Relaxed surfaces of TiNb2C2 (R-3m)

Miller indices refer to the conventional cell with roughly a = 3.1 Å, c = 22.1 Å. A slab's termination, or an adsorbate's site, needn't be the most stable one. Unless it was free, the lattice is the bulk crystal's, which may come from another functional.

A (01-15) slab (8 C, 8 Nb and 4 Ti atoms), relaxed in RPBE:
20
Lattice="3.1459 0 0 1.5729 8.7274 0 0 0 22.2916" pbc="T T F"
C 3.146 4.624 7.507
Nb 1.573 6.043 7.519
C 3.146 1.51 7.684
Ti 1.573 3.059 7.778
Nb 1.573 0.1 7.957
Nb 3.146 4.701 9.769
C 1.573 3.201 9.904
Ti 3.146 1.658 10.03
C 1.573 0.087 10.077
Nb 1.573 7.301 10.213
Nb 1.573 3.289 12.079
C 3.146 1.776 12.215
Ti 1.573 0.205 12.262
C 1.573 7.39 12.388
Nb 3.146 5.889 12.522
Nb 3.146 1.762 14.335
Ti 1.573 7.531 14.514
C 1.573 0.353 14.608
Nb 1.573 4.548 14.773
C 3.146 5.967 14.784

A (01-15) slab with CO added as an adsorbate (17 C, 16 Nb, 1 O and 8 Ti atoms), relaxed in RPBE with the first 20 atoms held:
42
Lattice="6.2917 0 0 1.5729 8.7274 0 0 0 22.2916" pbc="T T F"
C 3.146 4.624 6.257
C 6.292 4.624 6.257
Nb 1.573 6.043 6.269
Nb 4.719 6.043 6.269
C 3.146 1.51 6.434
C 6.292 1.51 6.434
Ti 1.573 3.059 6.528
Ti 4.719 3.059 6.528
Nb 1.573 0.1 6.707
Nb 4.719 0.1 6.707
Nb 3.146 4.701 8.519
Nb 6.292 4.701 8.519
C 1.573 3.201 8.654
C 4.719 3.201 8.654
C 1.573 0.087 8.827
C 4.719 0.087 8.827
Ti 3.146 1.658 8.78
Ti 6.292 1.658 8.78
Nb 1.573 7.301 8.963
Nb 4.719 7.301 8.963
Nb 1.56 3.274 10.831
Nb 4.719 3.293 10.847
Ti 1.568 0.206 11.008
Ti 4.725 0.22 11.014
C 3.146 1.772 10.974
C 6.286 1.778 10.972
C 1.578 7.377 11.135
C 4.707 7.373 11.131
Nb 3.148 5.86 11.295
Nb 6.29 5.872 11.255
Nb 3.145 1.773 13.079
Nb 6.288 1.78 13.132
Ti 1.575 7.535 13.235
Ti 4.715 7.544 13.237
C 4.686 0.329 13.289
C 1.565 0.37 13.312
C 6.279 6.055 13.446
C 3.159 6.003 13.54
Nb 1.497 4.569 13.644
Nb 4.748 4.567 13.628
C 6.46 3.416 14.67
O 5.359 2.785 15.012

A (01-15) slab with CO added as an adsorbate (17 C, 16 Nb, 1 O and 8 Ti atoms), relaxed in RPBE with the first 20 atoms held:
42
Lattice="6.2917 0 0 1.5729 8.7274 0 0 0 22.2916" pbc="T T F"
C 3.146 4.624 6.257
C 6.292 4.624 6.257
Nb 1.573 6.043 6.269
Nb 4.719 6.043 6.269
C 3.146 1.51 6.434
C 6.292 1.51 6.434
Ti 1.573 3.059 6.528
Ti 4.719 3.059 6.528
Nb 1.573 0.1 6.707
Nb 4.719 0.1 6.707
Nb 3.146 4.701 8.519
Nb 6.292 4.701 8.519
C 1.573 3.201 8.654
C 4.719 3.201 8.654
C 1.573 0.087 8.827
C 4.719 0.087 8.827
Ti 3.146 1.658 8.78
Ti 6.292 1.658 8.78
Nb 1.573 7.301 8.963
Nb 4.719 7.301 8.963
Nb 1.573 3.271 10.825
Nb 4.715 3.271 10.848
Ti 1.564 0.211 11.016
Ti 4.717 0.208 11.011
C 3.142 1.766 10.995
C 6.29 1.775 10.98
C 1.566 7.384 11.128
C 4.718 7.385 11.119
Nb 6.29 5.877 11.249
Nb 3.147 5.885 11.251
Nb 3.112 1.73 13.142
Nb 6.303 1.743 13.162
Ti 1.573 7.526 13.241
Ti 4.719 7.527 13.231
C 1.582 0.245 13.28
C 4.696 0.316 13.347
Nb 1.584 4.585 13.494
C 3.189 6.005 13.529
C 6.282 5.951 13.515
Nb 4.699 4.59 13.555
C 1.26 2.671 14.511
O 2.439 3.048 14.973
